Relaxed structures from a DFT study of an adlayer of CH3O on Si-terminated PtSi(011) (axes b < a < c)

They can include metastable forms and reference structures, such as a clean host or a free molecule. Learned potentials proposed many of the starting structures, and made any amorphous part.

A slab (C12H36O12Pt48Si48), relaxed in rev-vdW-DF2 with the first 48 atoms held:
156
Lattice="13.2958 0 0 -5.9615 11.8844 0 0 0 25" pbc="T T F"
Si 6.135 1.099 6
Si 12.101 1.52 6
Si 1.321 4.07 6
Si 7.286 4.491 6
Si -3.494 7.041 6
Si 2.472 7.462 6
Si 4.988 10.012 6
Si -2.342 10.433 6
Pt 3.877 0.831 6.859
Pt 8.06 2.352 6.859
Pt -0.938 3.802 6.859
Pt 3.245 5.323 6.859
Pt 7.544 6.773 6.859
Pt -1.569 8.294 6.859
Pt 2.729 9.744 6.859
Pt 6.912 11.265 6.859
Pt 10.164 0.376 7.21
Pt 1.167 1.826 7.21
Pt 5.35 3.347 7.21
Pt 9.648 4.797 7.21
Pt 0.535 6.318 7.21
Pt 4.834 7.768 7.21
Pt -4.279 9.289 7.21
Pt 0.019 10.739 7.21
Si 7.906 0.108 8.069
Si 10.422 2.658 8.069
Si 3.091 3.079 8.069
Si 5.607 5.629 8.069
Si -1.723 6.051 8.069
Si 0.793 8.601 8.069
Si 6.758 9.022 8.069
Si -4.021 11.572 8.069
Si 4.608 0.151 9.099
Si 7.124 2.701 9.099
Si -0.206 3.122 9.099
Si 2.31 5.672 9.099
Si 8.275 6.093 9.099
Si -2.505 8.643 9.099
Si 3.461 9.065 9.099
Si 5.977 11.615 9.099
Pt 0.567 0.984 9.958
Pt 4.866 2.433 9.958
Pt 9.049 3.955 9.958
Pt 0.051 5.405 9.958
Pt 4.234 6.926 9.958
Pt 8.533 8.376 9.958
Pt -0.58 9.897 9.958
Pt 3.719 11.347 9.958
Pt 6.95 0.479 10.337
Pt 11.168 1.96 10.266
Pt 2.138 3.434 10.264
Pt 6.367 4.941 10.31
Pt -2.679 6.421 10.337
Pt 1.539 7.902 10.266
Pt 5.805 9.376 10.264
Pt -3.262 10.883 10.309
Si 2.907 1.299 11.121
Si 8.927 1.684 11.13
Si -1.977 4.263 11.086
Si 4.116 4.618 11.078
Si 6.574 7.241 11.121
Si -0.702 7.626 11.13
Si 1.69 10.205 11.086
Si 7.783 10.56 11.078
Si -0.551 1.183 12.243
Si 5.562 1.622 12.24
Si 8.025 4.199 12.235
Si 0.729 4.515 12.248
Si 3.116 7.125 12.243
Si 9.229 7.564 12.24
Si -1.604 10.142 12.235
Si 4.396 10.457 12.248
Pt 10.424 0.848 12.904
Pt 1.447 2.258 12.861
Pt 0.795 6.79 12.905
Pt 5.115 8.2 12.861
Pt -1.24 3.429 13.125
Pt 5.705 3.912 13.08
Pt 3.049 4.904 13.128
Pt 2.427 9.371 13.124
Pt -3.924 9.854 13.079
Pt 6.716 10.846 13.128
Pt 9.96 5.338 13.176
Pt 0.331 11.281 13.177
Pt 3.651 0.517 13.282
Pt 7.846 1.952 13.258
Pt 7.318 6.459 13.284
Pt -1.783 7.895 13.258
Si 1.382 0.128 14.092
Si -1.046 5.697 14.101
Si 5.049 6.07 14.093
Si 2.621 11.639 14.1
Si 4.34 2.524 14.516
Si 8.008 8.467 14.516
Si 9.209 3.52 14.575
Si -0.42 9.462 14.575
O 3.163 3.547 15.185
O 6.83 9.49 15.185
O 10.524 2.966 15.465
O 0.894 8.909 15.466
O 1.106 0.247 15.73
O 8.065 3.894 15.717
O -0.642 5.457 15.701
O 4.77 6.19 15.73
O -1.565 9.838 15.717
O 3.03 11.395 15.699
H -0.344 1.753 15.845
O 5.167 1.961 15.84
H 3.322 7.697 15.842
O 8.835 7.906 15.841
H 1.258 3.583 15.992
H 2.712 6.03 16.049
H 4.927 9.527 15.995
H 12.344 0.085 16.052
C -0.111 0.762 16.27
C 2.272 3.266 16.278
C 3.553 6.706 16.268
C 5.94 9.207 16.278
H 8.789 5.747 16.387
H -0.82 11.681 16.396
H 10.479 1.188 16.542
H 2.272 2.192 16.513
H 0.846 7.135 16.549
H 5.938 8.133 16.511
H 7.532 0.729 16.589
H -2.121 6.663 16.574
C 10.408 2.271 16.711
C 8.131 4.928 16.701
C 0.777 8.218 16.715
C -1.5 10.874 16.699
H 7.117 5.337 16.834
C -1.542 5.746 16.774
H -2.508 11.302 16.811
C 2.135 11.685 16.777
H 5.176 3.803 16.863
H -2.241 4.911 16.92
H -4.446 9.751 16.859
H 1.424 10.859 16.913
C 5.404 2.736 17.018
C -4.223 8.683 17.017
H 9.445 2.492 17.197
H 2.6 3.842 17.158
H -0.185 8.442 17.201
H 6.271 9.78 17.16
H 6.466 2.645 17.284
H -3.162 8.587 17.286
H 0.014 0.852 17.36
H 11.227 2.604 17.367
H 3.677 6.796 17.359
H 1.597 8.551 17.369
H 8.482 4.514 17.665
H -0.945 5.884 17.688
H -1.176 10.456 17.67
H 2.736 11.802 17.692
H 4.783 2.346 17.842
H 8.449 8.297 17.842

A slab (C14H42O14Pt48Si48), relaxed in rev-vdW-DF2 with the first 48 atoms held:
166
Lattice="13.2958 0 0 -5.9615 11.8844 0 0 0 25" pbc="T T F"
Si 6.135 1.099 6
Si 12.101 1.52 6
Si 1.321 4.07 6
Si 7.286 4.491 6
Si -3.494 7.041 6
Si 2.472 7.462 6
Si 4.988 10.012 6
Si -2.342 10.433 6
Pt 3.877 0.831 6.859
Pt 8.06 2.352 6.859
Pt -0.938 3.802 6.859
Pt 3.245 5.323 6.859
Pt 7.544 6.773 6.859
Pt -1.569 8.294 6.859
Pt 2.729 9.744 6.859
Pt 6.912 11.265 6.859
Pt 10.164 0.376 7.21
Pt 1.167 1.826 7.21
Pt 5.35 3.347 7.21
Pt 9.648 4.797 7.21
Pt 0.535 6.318 7.21
Pt 4.834 7.768 7.21
Pt -4.279 9.289 7.21
Pt 0.019 10.739 7.21
Si 7.906 0.108 8.069
Si 10.422 2.658 8.069
Si 3.091 3.079 8.069
Si 5.607 5.629 8.069
Si -1.723 6.051 8.069
Si 0.793 8.601 8.069
Si 6.758 9.022 8.069
Si -4.021 11.572 8.069
Si 4.608 0.151 9.099
Si 7.124 2.701 9.099
Si -0.206 3.122 9.099
Si 2.31 5.672 9.099
Si 8.275 6.093 9.099
Si -2.505 8.643 9.099
Si 3.461 9.065 9.099
Si 5.977 11.615 9.099
Pt 0.567 0.984 9.958
Pt 4.866 2.433 9.958
Pt 9.049 3.955 9.958
Pt 0.051 5.405 9.958
Pt 4.234 6.926 9.958
Pt 8.533 8.376 9.958
Pt -0.58 9.897 9.958
Pt 3.719 11.347 9.958
Pt 11.152 1.946 10.195
Pt 6.344 4.917 10.192
Pt 1.526 7.895 10.197
Pt -3.276 10.858 10.175
Pt 2.137 3.46 10.318
Pt 5.8 9.4 10.317
Pt 6.956 0.484 10.401
Pt -2.662 6.425 10.38
Si 2.926 1.284 11.063
Si -1.922 4.237 11.107
Si 4.141 4.586 11.135
Si 6.574 7.234 11.066
Si 1.717 10.193 11.124
Si 7.818 10.524 11.109
Si 8.946 1.645 11.161
Si -0.68 7.593 11.179
Si 7.998 4.131 12.222
Si -1.562 10.054 12.25
Si -0.506 1.141 12.271
Si 0.695 4.58 12.296
Si 3.183 7.099 12.279
Si 4.373 10.502 12.299
Si 5.513 1.621 12.367
Si 9.188 7.546 12.357
Pt 10.503 0.883 12.85
Pt 5.726 3.923 12.929
Pt 0.89 6.849 12.862
Pt -3.861 9.848 12.881
Pt 1.519 2.259 12.953
Pt 5.211 8.223 13.015
Pt 3.648 0.333 13.059
Pt -1.151 3.378 13.104
Pt 10.002 5.227 13.091
Pt 7.287 6.293 13.065
Pt 2.512 9.314 13.096
Pt 2.997 4.808 13.216
Pt 6.689 10.731 13.18
Pt 0.391 11.194 13.221
Pt 7.871 1.924 13.297
Pt -1.737 7.834 13.329
Si 1.373 0.013 13.997
Si 4.986 5.992 14.038
Si 9.334 3.394 14.558
Si -0.404 9.388 14.658
Si 6.581 8.985 14.833
Si 2.643 3.106 14.862
Si -2.047 6.094 14.933
Si 7.757 0.249 14.97
O 10.673 2.647 15.257
O 7.929 8.217 15.402
O 3.899 2.221 15.464
O 3.214 11.488 15.521
O -0.83 5.16 15.566
O 0.848 8.822 15.642
O 1.284 0.144 15.656
H 6.67 4.585 15.664
O 4.921 6.19 15.701
O -1.557 9.852 15.757
H 4.337 0.048 15.916
H 7.9 5.87 15.883
H 6.548 11.875 15.95
H -0.103 1.646 15.997
H 5.815 2.737 15.966
O 8.607 3.908 15.957
H 0.951 6.137 15.972
H 3.29 7.475 15.986
H -3.543 8.931 16.064
O 1.705 3.444 16.187
C 7.587 4.859 16.195
O -2.972 6.504 16.239
O 5.723 9.342 16.202
C 0.078 0.597 16.27
H 2.957 5.739 16.251
O 6.915 0.614 16.359
C 4.815 2.761 16.414
C 3.712 6.531 16.376
C 8.724 8.845 16.43
C 0.053 5.79 16.5
H 3.428 9.7 16.524
C -1.743 11.031 16.532
C 10.933 2.528 16.659
H 4.572 3.801 16.687
H 8.347 9.849 16.672
C 3.386 10.774 16.741
H 11.002 1.46 16.915
H -1.412 3.032 16.882
H -2.769 11.012 16.926
H -0.429 6.651 16.982
C 0.741 8.894 17.066
H 10.13 2.994 17.245
H 4.343 11.081 17.186
H 4.806 2.134 17.32
H 7.372 4.864 17.278
H 0.329 5.064 17.274
H 8.702 8.219 17.334
H 0.198 0.515 17.362
H 3.944 6.645 17.446
H -0.247 8.561 17.418
H 0.891 9.924 17.42
H -1.024 11.074 17.367
C 7.441 1.22 17.537
H 8.54 1.243 17.545
H 2.35 1.949 17.506
C 1.901 2.954 17.509
H 6.281 7.766 17.462
H 1.52 8.249 17.5
C 5.883 8.792 17.502
H 2.577 10.968 17.456
H 7.086 2.258 17.611
C -2.888 6.095 17.591
H -2.254 5.205 17.72
H 0.921 2.905 18.008
H 9.395 5.86 17.954
H 4.897 8.774 17.992
H 2.55 3.639 18.08
H 6.559 9.419 18.105
H -2.48 6.919 18.203
H 7.085 0.659 18.418

A slab (C14H42O14Pt48Si48), relaxed in rev-vdW-DF2 with the first 48 atoms held:
166
Lattice="13.2958 0 0 -5.9615 11.8844 0 0 0 25" pbc="T T F"
Si 6.135 1.099 6
Si 12.101 1.52 6
Si 1.321 4.07 6
Si 7.286 4.491 6
Si -3.494 7.041 6
Si 2.472 7.462 6
Si 4.988 10.012 6
Si -2.342 10.433 6
Pt 3.877 0.831 6.859
Pt 8.06 2.352 6.859
Pt -0.938 3.802 6.859
Pt 3.245 5.323 6.859
Pt 7.544 6.773 6.859
Pt -1.569 8.294 6.859
Pt 2.729 9.744 6.859
Pt 6.912 11.265 6.859
Pt 10.164 0.376 7.21
Pt 1.167 1.826 7.21
Pt 5.35 3.347 7.21
Pt 9.648 4.797 7.21
Pt 0.535 6.318 7.21
Pt 4.834 7.768 7.21
Pt -4.279 9.289 7.21
Pt 0.019 10.739 7.21
Si 7.906 0.108 8.069
Si 10.422 2.658 8.069
Si 3.091 3.079 8.069
Si 5.607 5.629 8.069
Si -1.723 6.051 8.069
Si 0.793 8.601 8.069
Si 6.758 9.022 8.069
Si -4.021 11.572 8.069
Si 4.608 0.151 9.099
Si 7.124 2.701 9.099
Si -0.206 3.122 9.099
Si 2.31 5.672 9.099
Si 8.275 6.093 9.099
Si -2.505 8.643 9.099
Si 3.461 9.065 9.099
Si 5.977 11.615 9.099
Pt 0.567 0.984 9.958
Pt 4.866 2.433 9.958
Pt 9.049 3.955 9.958
Pt 0.051 5.405 9.958
Pt 4.234 6.926 9.958
Pt 8.533 8.376 9.958
Pt -0.58 9.897 9.958
Pt 3.719 11.347 9.958
Pt 11.179 1.963 10.195
Pt 2.153 3.467 10.225
Pt 6.36 4.909 10.218
Pt -2.685 6.416 10.214
Pt 1.524 7.876 10.226
Pt -3.295 10.882 10.213
Pt 6.965 0.48 10.343
Pt 5.817 9.396 10.391
Si 2.823 1.288 11.081
Si -1.988 4.242 11.106
Si 4.135 4.623 11.112
Si 6.568 7.214 11.078
Si -0.72 7.59 11.07
Si 1.787 10.205 11.082
Si 8.976 1.64 11.158
Si 7.767 10.618 11.211
Si 5.535 1.535 12.244
Si 3.139 7.105 12.175
Si 0.597 4.54 12.28
Si -1.612 10.134 12.26
Si 8.065 4.054 12.352
Si 9.1 7.554 12.415
Si 4.374 10.457 12.407
Si -0.306 1.026 12.489
Pt 10.637 0.855 12.82
Pt -3.889 9.795 12.802
Pt 1.541 2.453 12.899
Pt 5.617 3.779 12.889
Pt 10.016 5.409 12.904
Pt 7.247 6.231 13.03
Pt 0.78 6.823 12.997
Pt 0.397 11.232 13.028
Pt 3.578 0.501 13.134
Pt 5.177 8.166 13.078
Pt 2.427 9.195 13.069
Pt -1.349 3.311 13.181
Pt 2.957 4.916 13.169
Pt -1.806 7.852 13.172
Pt 7.913 1.818 13.289
Pt 6.79 10.642 13.486
Si -1.139 5.613 14.05
Si 3.683 2.782 14.082
Si 0.181 9.031 14.068
Si 4.348 6.406 14.508
Si 9.947 2.49 14.563
Si 6.513 8.808 15.018
Si 7.221 0.347 15.056
O -3.601 11.801 15.188
Si -5.273 11.468 15.318
O 9.546 3.898 15.406
O 5.531 5.608 15.37
H 0.954 2.61 15.542
H 7.626 4.638 15.545
O 7.581 7.64 15.493
H 4.095 10.987 15.51
H -0.817 2.641 15.608
H -3.757 8.345 15.6
H 2.976 9.575 15.6
H -2.562 10.045 15.629
O 3.957 2.791 15.704
O -0.745 5.624 15.66
O 3.378 7.072 15.682
O 0.105 9.251 15.707
O 10.32 1.456 15.819
H 1.321 6.855 15.819
H 9.289 6.605 15.899
H -1.681 11.582 15.881
C -2.647 11.077 15.995
O 6.096 0.991 16.082
C 0.085 2.243 16.107
C 8.337 4.044 16.139
C 8.872 7.609 16.073
C 3.264 10.535 16.064
O 2.159 11.415 16.133
O 0.032 0.839 16.158
H 2.229 5.385 16.196
C 2.24 6.484 16.292
H -1.522 8.098 16.333
O 5.487 9.029 16.282
H 7.863 3.076 16.374
O 8 10.303 16.529
H -1.972 4.328 16.744
C 5.484 5.176 16.726
C -0.638 8.616 16.735
H 5.625 4.087 16.752
H 2.672 1.685 16.915
C 3.199 2.651 16.887
C -1.401 5.256 16.862
H 2.459 3.461 16.984
H 0.118 2.629 17.142
H 8.558 4.573 17.083
H 3.58 10.337 17.098
H -2.946 11.068 17.053
C 10.272 1.619 17.222
H 4.523 5.424 17.201
H -2.096 6.051 17.183
H 8.821 7.812 17.158
H 6.293 5.673 17.283
H -0.008 7.883 17.26
H 2.243 6.758 17.363
C 6.082 0.884 17.502
H 10.278 2.681 17.522
H -0.96 9.387 17.453
H 9.361 1.143 17.624
H -0.63 5.129 17.639
H 4.656 7.732 17.642
C 5.491 8.444 17.57
H 11.155 1.122 17.656
H 3.89 2.712 17.741
H 5.052 0.673 17.829
H 6.435 7.917 17.782
H 6.748 0.085 17.857
H 6.399 1.843 17.946
C 7.871 10.626 17.91
H 6.846 10.955 18.141
H -4.736 11.435 18.206
H 5.347 9.235 18.323
H 8.108 9.724 18.494

A slab (C14H42O14Pt48Si48), relaxed in rev-vdW-DF2 with the first 48 atoms held:
166
Lattice="13.2958 0 0 -5.9615 11.8844 0 0 0 25" pbc="T T F"
Si 6.135 1.099 6
Si 12.101 1.52 6
Si 1.321 4.07 6
Si 7.286 4.491 6
Si -3.494 7.041 6
Si 2.472 7.462 6
Si 4.988 10.012 6
Si -2.342 10.433 6
Pt 3.877 0.831 6.859
Pt 8.06 2.352 6.859
Pt -0.938 3.802 6.859
Pt 3.245 5.323 6.859
Pt 7.544 6.773 6.859
Pt -1.569 8.294 6.859
Pt 2.729 9.744 6.859
Pt 6.912 11.265 6.859
Pt 10.164 0.376 7.21
Pt 1.167 1.826 7.21
Pt 5.35 3.347 7.21
Pt 9.648 4.797 7.21
Pt 0.535 6.318 7.21
Pt 4.834 7.768 7.21
Pt -4.279 9.289 7.21
Pt 0.019 10.739 7.21
Si 7.906 0.108 8.069
Si 10.422 2.658 8.069
Si 3.091 3.079 8.069
Si 5.607 5.629 8.069
Si -1.723 6.051 8.069
Si 0.793 8.601 8.069
Si 6.758 9.022 8.069
Si -4.021 11.572 8.069
Si 4.608 0.151 9.099
Si 7.124 2.701 9.099
Si -0.206 3.122 9.099
Si 2.31 5.672 9.099
Si 8.275 6.093 9.099
Si -2.505 8.643 9.099
Si 3.461 9.065 9.099
Si 5.977 11.615 9.099
Pt 0.567 0.984 9.958
Pt 4.866 2.433 9.958
Pt 9.049 3.955 9.958
Pt 0.051 5.405 9.958
Pt 4.234 6.926 9.958
Pt 8.533 8.376 9.958
Pt -0.58 9.897 9.958
Pt 3.719 11.347 9.958
Pt 11.152 1.946 10.198
Pt 6.346 4.918 10.189
Pt 1.526 7.891 10.195
Pt -3.284 10.857 10.178
Pt 2.138 3.46 10.319
Pt 5.8 9.401 10.326
Pt 6.963 0.486 10.386
Pt -2.66 6.425 10.391
Si 2.923 1.285 11.06
Si -1.922 4.236 11.115
Si 4.145 4.586 11.132
Si 6.577 7.234 11.067
Si 1.729 10.188 11.109
Si 7.811 10.525 11.126
Si 8.943 1.652 11.174
Si -0.676 7.589 11.18
Si 8.029 4.124 12.24
Si -1.594 10.05 12.218
Si -0.497 1.148 12.273
Si 0.71 4.568 12.292
Si 3.18 7.102 12.286
Si 4.378 10.505 12.298
Si 5.521 1.627 12.358
Si 9.176 7.555 12.355
Pt 10.512 0.879 12.854
Pt 5.749 3.919 12.918
Pt 0.889 6.826 12.86
Pt -3.878 9.854 12.889
Pt 1.529 2.266 12.966
Pt 5.207 8.23 13.024
Pt 3.645 0.339 13.05
Pt -1.138 3.378 13.112
Pt 10.026 5.243 13.112
Pt 7.292 6.291 13.06
Pt 2.51 9.323 13.093
Pt 0.38 11.213 13.134
Pt 3.017 4.803 13.217
Pt 6.692 10.755 13.215
Pt 7.899 1.91 13.335
Pt -1.753 7.832 13.319
Si 1.388 0.025 14.018
Si 5.005 5.99 14.031
Si 9.37 3.412 14.558
Si -0.451 9.453 14.572
Si 2.73 3.064 14.849
Si 7.692 0.171 14.946
Si 6.481 9.045 14.884
Si -2.07 6.164 15.005
O 10.739 2.752 15.294
O 3.974 2.137 15.429
H 6.681 4.471 15.537
O 7.797 8.244 15.489
O 0.861 8.949 15.495
O 3.02 11.194 15.531
O -0.812 5.269 15.596
O 1.392 0.2 15.678
O 4.937 6.155 15.698
O -1.602 9.934 15.666
H 7.796 5.834 15.841
H 5.892 2.668 15.911
H 3.367 7.508 15.936
H -3.64 9.045 15.936
O 8.635 3.925 15.963
H -0.022 1.665 16.085
C 7.536 4.802 16.134
H 0.902 6.961 16.065
H 6.686 11.868 16.092
H 10.59 0.871 16.183
O 1.877 3.464 16.219
H 2.938 5.793 16.2
O 5.615 9.454 16.242
O 6.816 0.558 16.301
C 4.891 2.735 16.348
C 3.728 6.549 16.343
O -3.005 6.608 16.283
C 0.211 0.622 16.355
C 8.663 8.962 16.392
C 10.635 1.931 16.469
H 4.657 3.795 16.542
C 0.691 7.948 16.497
H 3.289 9.425 16.533
H 8.289 9.975 16.595
H -1.627 11.755 16.654
C 2.996 10.456 16.751
H -0.338 7.957 16.899
C -1.515 10.681 16.87
H 9.741 2.207 17.043
C -0.5 5.039 16.965
H 11.519 2.113 17.094
H 0.589 4.985 17.051
H 7.246 4.789 17.199
H 1.999 10.457 17.215
H 4.868 2.179 17.298
H -0.93 4.08 17.292
H 1.392 8.155 17.321
H 8.728 8.413 17.341
H 0.394 0.555 17.439
H 3.937 6.663 17.418
H -0.555 10.515 17.387
H 3.733 10.89 17.446
H 2.501 1.923 17.494
C 2.092 2.944 17.528
H 6.276 7.928 17.519
C 5.826 8.933 17.55
H -2.34 10.355 17.525
C 7.258 1.041 17.56
H 7.276 2.143 17.559
H -0.873 5.839 17.617
C 9.995 6.141 17.589
H 10.15 5.058 17.687
H 8.263 0.684 17.825
H 8.938 6.355 17.802
H 1.127 2.927 18.056
H 2.786 3.595 18.087
H 4.853 8.873 18.062
H 6.483 9.605 18.127
H 6.55 0.696 18.333
H -2.686 6.676 18.332

A slab (C14H42O14Pt48Si48), relaxed in rev-vdW-DF2 with the first 48 atoms held:
166
Lattice="13.2958 0 0 -5.9615 11.8844 0 0 0 25" pbc="T T F"
Si 6.135 1.099 6
Si 12.101 1.52 6
Si 1.321 4.07 6
Si 7.286 4.491 6
Si -3.494 7.041 6
Si 2.472 7.462 6
Si 4.988 10.012 6
Si -2.342 10.433 6
Pt 3.877 0.831 6.859
Pt 8.06 2.352 6.859
Pt -0.938 3.802 6.859
Pt 3.245 5.323 6.859
Pt 7.544 6.773 6.859
Pt -1.569 8.294 6.859
Pt 2.729 9.744 6.859
Pt 6.912 11.265 6.859
Pt 10.164 0.376 7.21
Pt 1.167 1.826 7.21
Pt 5.35 3.347 7.21
Pt 9.648 4.797 7.21
Pt 0.535 6.318 7.21
Pt 4.834 7.768 7.21
Pt -4.279 9.289 7.21
Pt 0.019 10.739 7.21
Si 7.906 0.108 8.069
Si 10.422 2.658 8.069
Si 3.091 3.079 8.069
Si 5.607 5.629 8.069
Si -1.723 6.051 8.069
Si 0.793 8.601 8.069
Si 6.758 9.022 8.069
Si -4.021 11.572 8.069
Si 4.608 0.151 9.099
Si 7.124 2.701 9.099
Si -0.206 3.122 9.099
Si 2.31 5.672 9.099
Si 8.275 6.093 9.099
Si -2.505 8.643 9.099
Si 3.461 9.065 9.099
Si 5.977 11.615 9.099
Pt 0.567 0.984 9.958
Pt 4.866 2.433 9.958
Pt 9.049 3.955 9.958
Pt 0.051 5.405 9.958
Pt 4.234 6.926 9.958
Pt 8.533 8.376 9.958
Pt -0.58 9.897 9.958
Pt 3.719 11.347 9.958
Pt 11.181 1.971 10.199
Pt 2.155 3.454 10.211
Pt 6.363 4.92 10.22
Pt -2.692 6.41 10.207
Pt 1.529 7.872 10.224
Pt -3.297 10.896 10.202
Pt 6.963 0.477 10.331
Pt 5.809 9.391 10.361
Si 2.829 1.277 11.12
Si -1.993 4.249 11.112
Si 4.134 4.621 11.096
Si 6.573 7.227 11.074
Si -0.719 7.58 11.06
Si 1.796 10.198 11.067
Si 8.963 1.651 11.154
Si 7.732 10.64 11.213
Si 3.177 7.098 12.192
Si -1.614 10.104 12.245
Si 5.545 1.519 12.257
Si 0.6 4.537 12.302
Si -0.325 1.101 12.436
Si 8.073 4.013 12.381
Si 4.39 10.474 12.407
Si 9.067 7.551 12.486
Pt -3.906 9.808 12.724
Pt 10.614 0.876 12.806
Pt 1.586 2.47 12.88
Pt 5.63 3.778 12.87
Pt 9.988 5.399 12.92
Pt 7.209 6.194 13.017
Pt 0.8 6.816 13.01
Pt 2.459 9.183 13.048
Pt 0.405 11.188 12.98
Pt -1.818 7.832 13.146
Pt 5.216 8.212 13.096
Pt 3.606 0.452 13.178
Pt -1.382 3.329 13.204
Pt 3.011 4.913 13.167
Pt 7.895 1.76 13.298
Pt 6.789 10.77 13.51
Si -1.151 5.621 14.05
Si 0.208 9.009 14.032
Si 3.73 2.746 14.075
Si 4.466 6.411 14.508
Si 9.948 2.413 14.605
Si 7.214 0.236 15.037
Si 6.624 8.894 14.967
O -3.568 11.381 15.256
Si -5.241 11.694 15.31
H -2.788 9.447 15.401
O 0.884 1.451 15.512
H -0.742 2.747 15.533
O 9.367 3.726 15.494
O 5.672 5.737 15.461
O 8.117 8.389 15.458
H 3.061 9.52 15.469
H 4.209 10.909 15.496
O 3.346 6.956 15.622
O 0.049 9.35 15.642
O 3.943 2.968 15.698
H 7.306 3.935 15.672
O -0.818 5.673 15.676
H 8.128 6.319 15.727
O 10.468 1.389 15.826
H 1.5 6.013 15.839
H 9.69 7.157 15.88
C -2.886 10.364 16.003
C 3.345 10.45 15.996
O 6.041 0.711 16.113
C 8.614 7.23 16.106
O 2.256 11.349 16.063
C 0.116 2.437 16.159
H -1.882 10.742 16.233
H 0.753 3.326 16.3
C 8.178 3.635 16.275
C 2.475 6.079 16.343
O 5.621 8.78 16.272
H 2.888 5.061 16.431
H 3.37 1.196 16.637
H 10.854 4.699 16.573
H 0.024 7.492 16.596
H 7.993 2.616 16.655
C -1.559 5.299 16.834
C 0.142 8.559 16.818
O 7.497 11.132 16.781
C 3.516 2.262 16.851
C 5.58 5.503 16.867
H -3.433 10.122 16.927
H 5.366 4.439 17.049
H 3.612 10.187 17.03
H -0.264 2.091 17.134
H 8.289 4.312 17.138
C 10.345 1.487 17.231
H 2.57 2.688 17.222
H 8.478 7.298 17.201
H 6.544 5.767 17.325
H 4.798 6.123 17.324
H 1.123 8.732 17.292
H -1.879 6.211 17.366
H 2.335 6.499 17.353
C 6.062 0.393 17.505
H -0.897 4.724 17.502
H -0.651 8.881 17.514
H 9.375 1.083 17.567
H 4.284 2.388 17.628
H 10.444 2.528 17.587
H 11.144 0.878 17.684
C 5.898 8.866 17.657
H 0.749 11.417 17.716
H 5.037 0.165 17.83
H 1.509 0.39 17.931
H 6.953 8.652 17.887
H 5.667 9.879 18.021
C -5.282 11.556 18.038
H 6.427 1.262 18.08
H 5.258 8.142 18.185
H 13.174 0.149 18.627
H -4.917 10.68 18.601
